Relaxed structures from a DFT study of W on Si's site in free-standing monolayer WSi2N4

They can include metastable forms and reference structures, such as a clean host or a free molecule. Learned potentials proposed many of the starting structures, and made any amorphous part.

A slab (N144Si71W37, charge +1, net moment 1 μB), relaxed in rev-vdW-DF2:
252
Lattice="17.4433 0 0 -8.7216 15.1063 0 0 0 23" pbc="T T F"
N 1.453 0.841 7.95
N 4.36 0.84 7.944
N 7.267 0.84 7.939
N 10.177 0.84 7.94
N 13.085 0.84 7.946
N 0.001 3.357 7.948
N 2.907 3.356 7.944
N 5.814 3.357 7.939
N 8.722 3.357 7.936
N 11.63 3.357 7.94
N 14.537 3.356 7.944
N -1.453 5.874 7.941
N 1.454 5.874 7.941
N 4.361 5.874 7.939
N 7.268 5.875 7.933
N 10.175 5.874 7.933
N 13.083 5.873 7.938
N -2.907 8.392 7.937
N 0 8.392 7.939
N 2.907 8.392 7.937
N 5.815 8.393 7.935
N 8.722 8.393 7.933
N 11.629 8.393 7.934
N -4.362 10.912 7.938
N -1.454 10.911 7.939
N 1.455 10.911 7.939
N 4.362 10.912 7.939
N 7.269 10.912 7.939
N 10.174 10.912 7.939
N -5.816 13.43 7.945
N -2.908 13.43 7.941
N 0.001 13.429 7.94
N 2.91 13.43 7.943
N 5.817 13.431 7.947
N 8.721 13.431 7.946
N 15.991 0.841 7.951
Si 0.001 1.68 8.438
Si 2.909 1.679 8.433
Si 5.815 1.679 8.431
Si 8.722 1.679 8.427
Si 11.629 1.679 8.432
Si 14.535 1.679 8.434
Si -1.454 4.197 8.43
Si 1.455 4.198 8.43
Si 4.362 4.197 8.431
Si 7.269 4.197 8.425
Si 10.175 4.197 8.425
Si 13.082 4.196 8.43
Si -2.908 6.715 8.427
Si 0 6.715 8.43
Si 2.908 6.715 8.428
Si 5.816 6.714 8.425
Si 8.722 6.714 8.423
Si 11.628 6.714 8.424
Si -4.361 9.232 8.425
Si -1.454 9.232 8.428
Si 1.454 9.232 8.428
Si 4.362 9.232 8.426
Si 7.269 9.231 8.425
Si 10.175 9.231 8.424
Si -5.815 11.75 8.429
Si 5.815 11.75 8.431
Si 8.722 11.75 8.431
Si -2.907 11.75 8.429
Si 0 11.75 8.429
Si 2.908 11.75 8.43
Si -7.268 14.268 8.433
Si -4.36 14.268 8.433
Si -1.453 14.268 8.43
Si 1.454 14.268 8.431
Si 4.361 14.268 8.435
Si 7.268 14.268 8.435
N 0.001 1.68 10.189
N 2.91 1.68 10.184
N 5.813 1.68 10.178
N 8.722 1.679 10.174
N 11.631 1.68 10.179
N 14.536 1.68 10.186
N -1.456 4.195 10.18
N 1.457 4.197 10.18
N 4.36 4.195 10.179
N 7.268 4.197 10.172
N 10.176 4.197 10.172
N 13.083 4.194 10.179
N -2.908 6.714 10.174
N 0 6.712 10.178
N 2.908 6.714 10.175
N 5.816 6.713 10.172
N 8.722 6.714 10.17
N 11.628 6.713 10.171
N -4.361 9.232 10.171
N -1.453 9.231 10.175
N 1.454 9.231 10.175
N 4.362 9.232 10.172
N 7.269 9.232 10.171
N 10.174 9.232 10.171
N 0 11.75 10.176
N -5.816 11.751 10.176
N -2.908 11.75 10.176
N 2.909 11.751 10.177
N 5.817 11.752 10.179
N 8.721 11.753 10.18
N -7.272 14.269 10.185
N -4.363 14.269 10.181
N -1.454 14.268 10.177
N 1.455 14.268 10.177
N 4.364 14.27 10.183
N 7.272 14.269 10.187
W 2.909 0 11.437
W 5.816 0.001 11.431
W 8.722 0.001 11.428
W 11.628 0.001 11.432
W 14.535 0.001 11.441
W 1.47 2.526 11.434
W 4.366 2.518 11.437
W 7.27 2.52 11.426
W 10.174 2.52 11.426
W 13.079 2.518 11.439
W 15.976 2.524 11.435
W 0 5.038 11.431
W 2.912 5.041 11.433
W 5.817 5.037 11.427
W 8.722 5.037 11.424
W 11.626 5.037 11.426
W 14.531 5.041 11.431
W -1.455 7.555 11.428
W 1.455 7.555 11.428
W 4.364 7.555 11.424
W 7.269 7.553 11.423
W 10.174 7.553 11.423
W 13.079 7.554 11.423
W -2.908 10.071 11.426
W 0 10.071 11.428
W 2.908 10.071 11.427
W 5.816 10.069 11.425
W 8.722 10.069 11.426
W 11.628 10.068 11.423
W -7.267 12.584 11.433
W -4.36 12.587 11.43
W -1.453 12.589 11.428
W 1.454 12.589 11.429
W 4.361 12.588 11.432
W 7.267 12.586 11.437
W 8.721 15.098 11.439
N 0.006 1.696 12.681
N 2.912 1.674 12.704
N 5.823 1.68 12.682
N 8.722 1.681 12.678
N 11.621 1.681 12.683
N 14.534 1.673 12.708
N -1.456 4.204 12.685
N 1.455 4.204 12.69
N 4.365 4.2 12.686
N 7.27 4.198 12.678
N 10.173 4.198 12.678
N 13.078 4.2 12.685
N -2.914 6.721 12.679
N 0 6.715 12.683
N 2.913 6.721 12.68
N 5.817 6.715 12.678
N 8.722 6.714 12.677
N 11.626 6.715 12.677
N -4.363 9.23 12.676
N -1.455 9.232 12.68
N 1.455 9.232 12.681
N 4.363 9.231 12.677
N 7.269 9.229 12.678
N 10.175 9.229 12.677
N -5.812 11.741 12.68
N -2.907 11.748 12.681
N 0 11.749 12.681
N 2.907 11.748 12.682
N 5.812 11.741 12.681
N 8.722 11.745 12.684
N -7.262 14.264 12.691
N -4.359 14.266 12.687
N -1.452 14.267 12.682
N 1.452 14.267 12.683
N 4.359 14.266 12.689
N 7.262 14.268 12.7
Si 2.984 1.678 14.449
Si 5.845 1.679 14.425
Si 8.722 1.68 14.423
Si 11.598 1.679 14.426
Si 4.381 4.207 14.43
Si 7.274 4.2 14.423
Si 10.169 4.2 14.423
Si 13.062 4.206 14.429
Si -1.511 4.27 14.418
Si 1.507 4.266 14.427
Si -2.927 6.742 14.422
Si 0 6.738 14.427
Si 2.925 6.741 14.424
Si 5.822 6.717 14.422
Si 8.721 6.714 14.422
Si 11.621 6.717 14.422
Si -4.363 9.23 14.421
Si -1.455 9.239 14.425
Si 1.454 9.239 14.426
Si 4.363 9.231 14.422
Si 7.269 9.224 14.422
Si 10.174 9.224 14.422
Si -5.8 11.719 14.423
Si -2.901 11.744 14.426
Si 0 11.749 14.426
Si 2.901 11.744 14.427
Si 5.8 11.721 14.425
Si 8.721 11.728 14.428
Si -7.227 14.189 14.426
Si 7.225 14.2 14.44
Si -4.339 14.254 14.431
Si -1.447 14.264 14.427
Si 1.446 14.264 14.428
Si 4.338 14.254 14.434
Si 14.462 1.674 14.454
W -0.002 1.671 14.551
N 4.413 0.828 14.931
N 7.282 0.835 14.922
N 10.161 0.835 14.922
N 13.03 0.828 14.932
N 2.919 3.364 14.934
N 5.825 3.358 14.921
N 8.722 3.358 14.917
N 11.618 3.358 14.921
N 14.524 3.364 14.931
N -0.005 3.531 14.947
N -1.473 5.923 14.924
N 1.472 5.922 14.926
N 4.367 5.882 14.92
N 7.27 5.876 14.917
N 10.172 5.876 14.917
N 13.075 5.882 14.919
N -2.912 8.406 14.92
N 0 8.406 14.921
N 2.911 8.406 14.921
N 5.815 8.392 14.916
N 8.721 8.389 14.917
N 11.628 8.392 14.915
N -4.351 10.899 14.92
N -1.451 10.911 14.92
N 1.45 10.911 14.921
N 4.351 10.899 14.921
N 7.265 10.901 14.92
N 10.178 10.901 14.919
N -5.78 13.385 14.926
N -2.894 13.419 14.923
N 0 13.424 14.922
N 2.893 13.419 14.924
N 5.779 13.386 14.93
N 8.721 13.416 14.925
N 1.612 0.737 15.023
N 15.826 0.74 15.067

A slab (N144Si71W37, net moment 2 μB), relaxed in rev-vdW-DF2:
252
Lattice="17.4433 0 0 -8.7216 15.1063 0 0 0 23" pbc="T T F"
N 1.455 0.839 7.942
N 4.36 0.839 7.941
N 7.267 0.839 7.936
N 10.176 0.839 7.936
N 13.083 0.839 7.941
N 15.988 0.839 7.942
N 0 3.358 7.942
N 2.906 3.356 7.944
N 5.812 3.357 7.937
N 8.722 3.357 7.932
N 11.631 3.357 7.937
N 14.538 3.356 7.943
N -1.453 5.874 7.941
N 1.453 5.874 7.941
N 4.359 5.873 7.937
N 7.268 5.874 7.93
N 10.176 5.874 7.93
N 13.084 5.873 7.937
N -2.907 8.391 7.936
N 0 8.391 7.94
N 2.907 8.391 7.936
N 5.814 8.392 7.932
N 8.722 8.393 7.929
N 11.629 8.392 7.932
N -4.361 10.911 7.936
N -1.454 10.91 7.938
N 1.454 10.91 7.938
N 4.361 10.911 7.936
N 7.269 10.912 7.937
N 10.175 10.912 7.937
N -5.815 13.429 7.941
N -2.909 13.429 7.94
N 0 13.428 7.938
N 2.909 13.429 7.94
N 5.815 13.429 7.941
N 8.722 13.43 7.943
Si 0 1.679 8.435
Si 2.908 1.678 8.439
Si 5.814 1.679 8.436
Si 8.722 1.679 8.431
Si 11.629 1.679 8.436
Si 14.535 1.678 8.439
Si -1.453 4.197 8.439
Si 1.453 4.197 8.439
Si 4.36 4.196 8.438
Si 7.268 4.196 8.429
Si 10.175 4.196 8.429
Si 13.083 4.196 8.438
Si -2.907 6.714 8.436
Si 0 6.714 8.44
Si 2.907 6.714 8.436
Si 5.815 6.714 8.429
Si 8.722 6.714 8.426
Si 11.629 6.714 8.429
Si -4.361 9.232 8.431
Si -1.454 9.231 8.435
Si 1.454 9.231 8.435
Si 4.361 9.232 8.431
Si 7.268 9.232 8.429
Si 10.175 9.232 8.429
Si -5.815 11.75 8.436
Si -2.907 11.749 8.435
Si 0 11.749 8.435
Si 2.908 11.749 8.435
Si 5.815 11.75 8.436
Si 8.722 11.75 8.438
Si -7.267 14.267 8.439
Si -4.361 14.267 8.44
Si -1.454 14.267 8.435
Si 1.454 14.267 8.435
Si 4.361 14.267 8.44
Si 7.267 14.267 8.439
N 0 1.679 10.175
N 2.912 1.678 10.185
N 5.813 1.679 10.179
N 8.722 1.678 10.174
N 11.63 1.679 10.179
N 14.532 1.678 10.185
N -1.456 4.2 10.185
N 1.456 4.2 10.185
N 4.358 4.195 10.183
N 7.267 4.197 10.172
N 10.176 4.197 10.172
N 13.085 4.195 10.183
N -2.907 6.712 10.179
N 0 6.711 10.184
N 2.907 6.712 10.179
N 5.815 6.713 10.172
N 8.722 6.714 10.169
N 11.628 6.713 10.172
N -4.361 9.232 10.174
N -1.453 9.231 10.178
N 1.453 9.231 10.178
N 4.361 9.232 10.174
N 7.269 9.232 10.172
N 10.174 9.232 10.172
N 0 11.749 10.178
N -5.815 11.75 10.179
N -2.908 11.75 10.178
N 2.908 11.75 10.178
N 5.815 11.75 10.179
N 8.722 11.752 10.183
N -7.265 14.263 10.185
N -4.364 14.269 10.184
N -1.454 14.267 10.178
N 1.454 14.267 10.178
N 4.364 14.269 10.184
N 7.266 14.263 10.185
W 2.907 0 11.445
W 5.815 0 11.433
W 8.722 0.001 11.429
W 11.628 0 11.433
W 14.536 0 11.445
W 1.47 2.527 11.427
W 4.364 2.517 11.44
W 7.27 2.52 11.425
W 10.173 2.52 11.426
W 13.079 2.517 11.44
W 15.973 2.527 11.428
W -2.909 5.039 11.44
W 0 5.035 11.445
W 2.909 5.039 11.44
W 5.816 5.036 11.428
W 8.722 5.037 11.423
W 11.628 5.036 11.428
W -1.454 7.554 11.433
W 1.454 7.554 11.433
W 4.363 7.554 11.425
W 7.269 7.552 11.423
W 10.174 7.552 11.423
W 13.08 7.554 11.425
W -2.908 10.071 11.429
W 0 10.071 11.431
W 2.908 10.071 11.429
W 5.815 10.068 11.425
W 8.722 10.069 11.428
W 11.628 10.068 11.425
W -7.266 12.586 11.44
W -4.361 12.588 11.433
W -1.454 12.589 11.431
W 1.454 12.589 11.431
W 4.361 12.588 11.433
W 7.266 12.586 11.44
W 8.722 15.087 11.427
N 0 1.678 12.606
N 2.912 1.677 12.708
N 5.825 1.681 12.682
N 8.722 1.682 12.678
N 11.618 1.681 12.682
N 14.531 1.677 12.707
N -1.455 4.201 12.707
N 1.455 4.201 12.707
N 4.366 4.199 12.688
N 7.271 4.199 12.678
N 10.173 4.199 12.678
N 13.077 4.199 12.688
N -2.915 6.722 12.682
N 0 6.718 12.69
N 2.915 6.722 12.682
N 5.818 6.715 12.678
N 8.722 6.714 12.676
N 11.625 6.715 12.678
N -4.364 9.23 12.678
N -1.455 9.233 12.684
N 1.455 9.233 12.684
N 4.364 9.23 12.678
N 7.269 9.228 12.678
N 10.174 9.228 12.678
N -5.812 11.739 12.682
N -2.907 11.748 12.684
N 0 11.749 12.684
N 2.907 11.748 12.684
N 5.812 11.739 12.682
N 8.722 11.743 12.688
N -7.264 14.264 12.707
N -4.358 14.265 12.69
N -1.452 14.268 12.684
N 1.452 14.268 12.684
N 4.358 14.265 12.69
N 7.264 14.264 12.707
Si 5.841 1.679 14.426
Si 8.722 1.68 14.422
Si 11.602 1.679 14.426
Si 4.371 4.202 14.434
Si 7.272 4.2 14.422
Si 10.171 4.2 14.422
Si 13.072 4.202 14.434
Si -2.921 6.737 14.426
Si 0 6.732 14.438
Si 2.921 6.737 14.426
Si 5.82 6.716 14.422
Si 8.722 6.714 14.42
Si 11.624 6.716 14.422
Si -4.362 9.231 14.422
Si -1.455 9.237 14.429
Si 1.455 9.237 14.429
Si 4.362 9.231 14.422
Si 7.269 9.226 14.422
Si 10.174 9.226 14.422
Si -5.802 11.726 14.426
Si -2.903 11.746 14.429
Si 0 11.749 14.429
Si 2.903 11.746 14.429
Si 5.801 11.726 14.426
Si 8.722 11.737 14.433
Si -4.345 14.258 14.438
Si -1.448 14.265 14.429
Si 1.448 14.265 14.429
Si 4.345 14.258 14.438
W 0 1.679 14.453
Si 2.961 1.672 14.469
Si 14.482 1.672 14.469
Si -1.475 4.246 14.469
Si 1.475 4.246 14.469
Si -7.235 14.224 14.469
Si 7.235 14.224 14.469
N 4.419 0.831 14.931
N 7.283 0.837 14.924
N 10.16 0.837 14.924
N 13.024 0.831 14.931
N 2.924 3.367 14.945
N 5.826 3.359 14.922
N 8.722 3.359 14.919
N 11.618 3.359 14.922
N 14.519 3.367 14.945
N -1.475 5.93 14.931
N 1.475 5.93 14.931
N 4.369 5.883 14.922
N 7.271 5.876 14.919
N 10.172 5.876 14.919
N 13.075 5.883 14.922
N -2.913 8.407 14.924
N 0 8.409 14.928
N 2.913 8.407 14.924
N 5.816 8.391 14.919
N 8.722 8.389 14.919
N 11.627 8.391 14.919
N -4.351 10.898 14.924
N -1.451 10.912 14.926
N 1.451 10.912 14.926
N 4.351 10.898 14.924
N 7.264 10.899 14.922
N 10.179 10.899 14.922
N -5.778 13.382 14.931
N -2.893 13.42 14.928
N 0 13.425 14.926
N 2.893 13.42 14.928
N 5.778 13.381 14.931
N 8.722 13.408 14.945
N 1.639 0.732 15.071
N 15.804 0.732 15.069
N 0 3.572 15.07

A slab (N144Si71W37, charge -1, net moment 3 μB), relaxed in rev-vdW-DF2:
252
Lattice="17.4433 0 0 -8.7216 15.1063 0 0 0 23" pbc="T T F"
N 1.454 0.839 7.901
N 4.361 0.838 7.892
N 7.267 0.839 7.889
N 10.177 0.839 7.889
N 13.085 0.84 7.897
N 15.989 0.839 7.899
N 0 3.357 7.901
N 2.905 3.356 7.897
N 5.812 3.356 7.89
N 8.722 3.357 7.883
N 11.633 3.357 7.89
N 14.54 3.356 7.901
N -1.452 5.872 7.898
N 1.453 5.875 7.892
N 4.359 5.873 7.89
N 7.267 5.874 7.88
N 10.176 5.874 7.879
N 13.085 5.873 7.889
N -2.906 8.391 7.889
N 0 8.391 7.894
N 2.907 8.392 7.889
N 5.814 8.393 7.883
N 8.722 8.394 7.879
N 11.63 8.393 7.882
N -4.362 10.912 7.889
N -1.454 10.91 7.891
N 1.454 10.91 7.891
N 4.362 10.912 7.889
N 7.27 10.914 7.89
N 10.175 10.913 7.889
N -5.816 13.431 7.898
N -2.909 13.429 7.894
N 0 13.428 7.891
N 2.91 13.429 7.893
N 5.816 13.43 7.897
N 8.722 13.431 7.901
Si -0.001 1.678 8.406
Si 2.908 1.677 8.403
Si 5.813 1.678 8.397
Si 8.722 1.678 8.39
Si 11.631 1.678 8.397
Si 14.538 1.678 8.407
Si -1.452 4.195 8.411
Si 1.453 4.197 8.403
Si 4.359 4.195 8.401
Si 7.267 4.196 8.388
Si 10.176 4.196 8.387
Si 13.085 4.195 8.4
Si -2.905 6.712 8.398
Si 0.001 6.712 8.403
Si 2.906 6.713 8.397
Si 5.814 6.713 8.388
Si 8.722 6.714 8.382
Si 11.63 6.713 8.386
Si -4.36 9.232 8.389
Si -1.453 9.231 8.396
Si 1.454 9.231 8.396
Si 4.361 9.232 8.39
Si 7.268 9.233 8.387
Si 10.175 9.233 8.386
Si 0 11.749 8.396
Si -5.815 11.752 8.398
Si -2.908 11.75 8.396
Si 2.908 11.75 8.396
Si 5.815 11.751 8.397
Si 8.722 11.752 8.4
Si -7.268 14.269 8.411
Si -4.362 14.269 8.403
Si -1.454 14.268 8.396
Si 1.455 14.268 8.396
Si 4.363 14.268 8.403
Si 7.269 14.269 8.407
N -0.006 1.675 10.141
N 2.917 1.672 10.141
N 5.813 1.678 10.136
N 8.722 1.677 10.129
N 11.631 1.678 10.136
N 14.536 1.679 10.148
N 1.453 4.208 10.141
N 4.358 4.194 10.141
N 7.267 4.197 10.127
N 10.177 4.197 10.126
N 13.088 4.195 10.14
N -2.905 6.711 10.137
N 0 6.71 10.143
N 2.906 6.712 10.136
N 5.815 6.712 10.127
N 8.722 6.714 10.121
N 11.629 6.713 10.125
N -4.359 9.232 10.129
N -1.453 9.231 10.136
N 1.453 9.231 10.136
N 4.36 9.232 10.129
N 7.269 9.233 10.126
N 10.174 9.232 10.125
N 0 11.749 10.136
N -5.816 11.752 10.137
N -2.907 11.751 10.136
N 2.908 11.75 10.135
N 5.815 11.751 10.136
N 8.723 11.754 10.14
N -4.364 14.269 10.144
N -1.454 14.267 10.136
N 1.455 14.267 10.135
N 4.364 14.269 10.143
N 7.268 14.267 10.148
N -1.453 4.196 10.153
N -7.268 14.267 10.153
W 2.906 0.002 11.409
W 5.814 0.001 11.392
W 8.722 0.001 11.387
W 11.629 0.001 11.392
W 14.537 0 11.406
W 1.465 2.524 11.373
W 4.362 2.517 11.4
W 7.269 2.52 11.381
W 10.174 2.519 11.381
W 13.081 2.517 11.398
W 15.981 2.518 11.405
W -2.906 5.037 11.402
W 0.002 5.034 11.409
W 2.907 5.037 11.4
W 5.815 5.036 11.385
W 8.722 5.037 11.376
W 11.629 5.036 11.382
W -1.454 7.553 11.392
W 1.454 7.553 11.392
W 4.363 7.553 11.381
W 7.269 7.553 11.376
W 10.175 7.553 11.376
W 13.08 7.554 11.38
W -2.907 10.071 11.387
W 0 10.071 11.389
W 2.908 10.071 11.387
W 5.815 10.069 11.381
W 8.722 10.07 11.382
W 11.628 10.069 11.38
W -7.266 12.589 11.402
W -4.361 12.588 11.392
W -1.454 12.589 11.389
W 1.454 12.589 11.389
W 4.361 12.588 11.392
W 7.267 12.588 11.398
W 8.718 15.099 11.405
N 0.016 1.688 12.604
N 5.826 1.683 12.638
N 8.721 1.682 12.634
N 11.617 1.682 12.639
N 7.274 4.2 12.631
N 10.172 4.2 12.631
N 13.074 4.2 12.645
N -2.918 6.725 12.638
N 0 6.718 12.649
N 2.917 6.722 12.638
N 5.821 6.717 12.631
N 8.722 6.714 12.628
N 11.625 6.716 12.631
N -4.364 9.23 12.633
N -1.455 9.233 12.642
N 1.455 9.233 12.642
N 4.364 9.23 12.634
N 7.269 9.227 12.631
N 10.175 9.227 12.631
N -5.811 11.735 12.638
N -2.906 11.748 12.642
N 0 11.75 12.642
N 2.907 11.747 12.642
N 5.812 11.737 12.639
N 8.721 11.74 12.645
N -4.357 14.265 12.649
N -1.451 14.268 12.642
N 1.452 14.268 12.642
N 4.357 14.265 12.649
N 2.902 1.682 12.661
N 14.529 1.679 12.664
N -1.453 4.199 12.679
N 1.454 4.19 12.661
N 4.367 4.2 12.651
N -7.265 14.266 12.679
N 7.265 14.261 12.664
Si 2.889 1.699 14.435
Si 5.824 1.681 14.384
Si 8.718 1.679 14.378
Si 11.608 1.678 14.383
Si 14.515 1.659 14.431
Si 1.462 4.171 14.435
Si 4.383 4.209 14.404
Si 7.276 4.199 14.374
Si 10.172 4.198 14.374
Si 13.071 4.197 14.39
Si -1.494 4.252 14.45
Si -2.925 6.741 14.38
Si 0.008 6.715 14.399
Si 2.914 6.722 14.384
Si 5.821 6.72 14.374
Si 8.722 6.714 14.371
Si 11.624 6.715 14.374
Si -4.362 9.231 14.376
Si -1.452 9.234 14.387
Si 1.455 9.232 14.387
Si 4.36 9.228 14.378
Si 7.268 9.227 14.374
Si 10.174 9.227 14.374
Si -5.799 11.721 14.38
Si 0 11.75 14.386
Si 2.904 11.747 14.386
Si 5.803 11.731 14.383
Si 8.716 11.739 14.39
Si -2.904 11.75 14.387
Si -7.24 14.204 14.45
Si -4.357 14.274 14.4
Si -1.452 14.268 14.387
Si 1.45 14.266 14.386
Si 4.355 14.264 14.399
Si 7.241 14.258 14.431
W 0.14 1.76 14.504
N 4.396 0.847 14.877
N 7.278 0.839 14.883
N 10.159 0.838 14.883
N 13.026 0.835 14.889
N 5.84 3.361 14.881
N 8.725 3.359 14.876
N 11.613 3.36 14.881
N 14.503 3.364 14.908
N -1.487 5.945 14.892
N 1.478 5.902 14.877
N 4.378 5.895 14.881
N 7.274 5.878 14.874
N 10.172 5.877 14.874
N 13.071 5.884 14.879
N -2.915 8.411 14.884
N 0.002 8.403 14.888
N 2.912 8.401 14.883
N 5.818 8.394 14.876
N 8.722 8.388 14.874
N 11.627 8.391 14.875
N -4.349 10.894 14.884
N -1.451 10.912 14.886
N 1.452 10.911 14.886
N 4.351 10.897 14.883
N 7.262 10.895 14.881
N 10.178 10.896 14.878
N -5.771 13.364 14.892
N -2.898 13.425 14.888
N -0.001 13.426 14.886
N 2.896 13.421 14.888
N 5.783 13.381 14.889
N 8.711 13.396 14.908
N 15.809 0.735 15.021
N 2.967 3.391 14.958
N 1.67 0.657 15.121
N -0.049 3.635 15.12

A slab (N144Si71W37, charge -2, net moment 2 μB), relaxed in r2SCAN+rVV10:
252
Lattice="17.354 0 0 -8.677 15.029 0 0 0 23" pbc="T T F"
N 1.447 0.835 7.885
N 4.34 0.834 7.873
N 7.231 0.835 7.872
N 10.126 0.835 7.872
N 13.019 0.835 7.883
N 15.907 0.834 7.883
N 0 3.34 7.885
N 2.892 3.34 7.879
N 5.783 3.34 7.871
N 8.679 3.339 7.863
N 11.575 3.339 7.872
N 14.467 3.338 7.888
N -1.443 5.841 7.883
N 1.446 5.846 7.873
N 4.337 5.843 7.871
N 7.231 5.845 7.858
N 10.126 5.844 7.857
N 13.02 5.842 7.871
N -2.89 8.348 7.872
N 0.001 8.347 7.878
N 2.892 8.35 7.872
N 5.785 8.351 7.863
N 8.678 8.352 7.857
N 11.571 8.351 7.862
N -4.339 10.858 7.872
N -1.446 10.854 7.875
N 1.447 10.854 7.875
N 4.34 10.857 7.872
N 7.233 10.86 7.872
N 10.123 10.86 7.871
N -5.787 13.364 7.883
N -2.894 13.361 7.878
N 0 13.36 7.875
N 2.895 13.361 7.878
N 5.787 13.363 7.883
N 8.678 13.365 7.887
Si 0 1.67 8.395
Si 2.894 1.67 8.389
Si 5.783 1.67 8.384
Si 8.678 1.67 8.376
Si 11.573 1.669 8.384
Si 14.465 1.669 8.398
Si -1.442 4.173 8.403
Si 1.447 4.177 8.389
Si 4.337 4.174 8.389
Si 7.23 4.175 8.371
Si 10.126 4.174 8.369
Si 13.021 4.173 8.387
Si -2.888 6.677 8.384
Si 0.002 6.677 8.392
Si 2.892 6.678 8.384
Si 5.784 6.679 8.37
Si 8.678 6.68 8.362
Si 11.572 6.679 8.368
Si -4.337 9.186 8.374
Si -1.445 9.183 8.383
Si 1.447 9.183 8.383
Si 4.338 9.185 8.376
Si 7.232 9.187 8.369
Si 10.124 9.188 8.368
Si -5.785 11.694 8.384
Si -2.893 11.691 8.383
Si 0 11.689 8.383
Si 2.893 11.69 8.383
Si 5.786 11.692 8.384
Si 8.678 11.695 8.387
Si -7.23 14.199 8.403
Si -4.34 14.198 8.392
Si -1.447 14.195 8.383
Si 1.447 14.195 8.383
Si 4.341 14.196 8.392
Si 7.232 14.198 8.398
N -0.009 1.665 10.115
N 2.907 1.665 10.112
N 5.784 1.671 10.109
N 8.677 1.668 10.102
N 11.572 1.668 10.111
N 14.462 1.669 10.126
N -1.444 4.174 10.131
N 1.449 4.191 10.112
N 4.339 4.175 10.114
N 7.232 4.176 10.096
N 10.127 4.175 10.095
N 13.023 4.172 10.114
N -2.888 6.675 10.111
N 0.001 6.674 10.119
N 2.892 6.679 10.109
N 5.787 6.68 10.096
N 8.68 6.682 10.088
N 11.572 6.679 10.094
N -4.335 9.186 10.1
N -1.444 9.183 10.11
N 1.446 9.183 10.11
N 4.337 9.186 10.102
N 7.233 9.188 10.095
N 10.124 9.188 10.094
N -5.786 11.695 10.111
N -2.892 11.692 10.11
N 0 11.689 10.11
N 2.892 11.69 10.11
N 5.785 11.692 10.111
N 8.678 11.697 10.114
N -7.231 14.197 10.131
N -4.343 14.198 10.119
N -1.448 14.195 10.11
N 1.446 14.193 10.11
N 4.341 14.195 10.12
N 7.23 14.195 10.126
W 1.46 2.513 11.336
W 8.68 5.013 11.342
W -4.339 7.515 11.349
W 7.235 7.516 11.341
W 10.125 7.516 11.342
W -5.784 10.019 11.349
W 2.891 0.01 11.387
W 5.782 0.004 11.366
W 8.675 0.001 11.359
W 11.568 0 11.365
W 14.462 0 11.385
W 4.34 2.506 11.374
W 7.232 2.508 11.352
W 10.122 2.506 11.352
W 13.015 2.503 11.373
W 15.902 2.504 11.383
W -2.888 5.009 11.377
W 0.008 5.004 11.387
W 2.894 5.011 11.374
W 5.788 5.012 11.354
W 11.571 5.01 11.35
W -1.444 7.512 11.365
W 1.448 7.511 11.366
W 4.341 7.514 11.352
W -2.891 10.02 11.359
W 0.001 10.018 11.363
W 2.892 10.018 11.359
W 5.785 10.017 11.352
W 8.678 10.02 11.35
W -7.23 12.528 11.377
W -4.339 12.528 11.365
W -1.447 12.526 11.363
W 1.445 12.524 11.362
W 4.338 12.523 11.365
W 7.229 12.525 11.373
W 8.674 15.024 11.383
N 0.017 1.68 12.57
N 2.887 1.687 12.625
N 5.795 1.678 12.608
N 8.675 1.675 12.603
N 11.555 1.674 12.609
N 14.453 1.669 12.641
N 1.458 4.163 12.625
N 4.354 4.184 12.626
N 7.244 4.183 12.594
N 10.122 4.18 12.596
N 13.004 4.179 12.612
N -2.904 6.691 12.606
N 0.001 6.68 12.621
N 2.904 6.685 12.608
N 5.799 6.687 12.594
N 8.682 6.683 12.591
N 11.566 6.683 12.595
N -4.342 9.183 12.6
N -1.447 9.185 12.613
N 1.448 9.184 12.612
N 4.342 9.181 12.603
N 7.235 9.18 12.596
N 10.124 9.18 12.595
N -5.781 11.673 12.606
N -2.893 11.689 12.613
N -0.001 11.689 12.612
N 2.89 11.686 12.612
N 5.781 11.674 12.609
N 8.675 11.677 12.612
N -4.337 14.195 12.621
N -1.446 14.196 12.612
N 1.442 14.194 12.612
N 4.331 14.19 12.622
N 7.226 14.188 12.641
N -1.444 4.175 12.659
N -7.23 14.196 12.659
Si 8.662 1.67 14.338
Si 11.543 1.667 14.343
Si 7.251 4.179 14.327
Si 10.122 4.177 14.329
Si 13 4.171 14.348
Si -2.908 6.706 14.338
Si 5.798 6.695 14.327
Si 8.681 6.682 14.323
Si 11.566 6.681 14.328
Si -4.338 9.185 14.332
Si -1.44 9.178 14.348
Si 1.445 9.172 14.349
Si 4.331 9.171 14.338
Si 7.232 9.182 14.329
Si 10.123 9.181 14.328
Si -5.77 11.663 14.338
Si -2.895 11.698 14.348
Si -0.004 11.687 14.347
Si 2.884 11.682 14.347
Si 5.768 11.668 14.343
Si 8.666 11.678 14.348
Si -1.458 14.2 14.349
Si 1.435 14.191 14.347
Si 14.448 1.639 14.407
Si 5.76 1.676 14.351
Si 2.739 1.784 14.422
Si 1.469 3.986 14.422
Si -1.497 4.226 14.43
Si 4.396 4.208 14.381
Si 0.026 6.645 14.367
Si 2.885 6.656 14.351
Si -7.212 14.125 14.43
Si -4.356 14.235 14.367
Si 4.329 14.189 14.364
Si 7.197 14.197 14.407
W 0.209 1.791 14.472
N 7.227 0.838 14.839
N 10.098 0.832 14.841
N 12.948 0.827 14.849
N 4.331 0.869 14.828
N 8.688 3.343 14.831
N 11.549 3.342 14.837
N 5.841 3.35 14.836
N 1.471 5.822 14.828
N 10.122 5.848 14.827
N -1.487 5.917 14.849
N 4.376 5.889 14.836
N 7.245 5.853 14.824
N 13.002 5.853 14.833
N 0.002 8.344 14.845
N 2.893 8.345 14.839
N 8.679 8.347 14.827
N 11.567 8.348 14.829
N -2.903 8.367 14.841
N 5.793 8.358 14.831
N -4.328 10.837 14.841
N 1.439 10.848 14.844
N 4.323 10.834 14.841
N 7.222 10.835 14.837
N 10.124 10.838 14.833
N -1.448 10.853 14.844
N -5.743 13.288 14.848
N 2.873 13.348 14.847
N 5.744 13.304 14.849
N -2.896 13.364 14.845
N -0.009 13.356 14.844
N 14.411 3.342 14.868
N 8.653 13.314 14.868
N 15.707 0.719 15.009
N 3.051 3.431 15.006
N 1.647 0.602 15.143
N -0.101 3.631 15.143
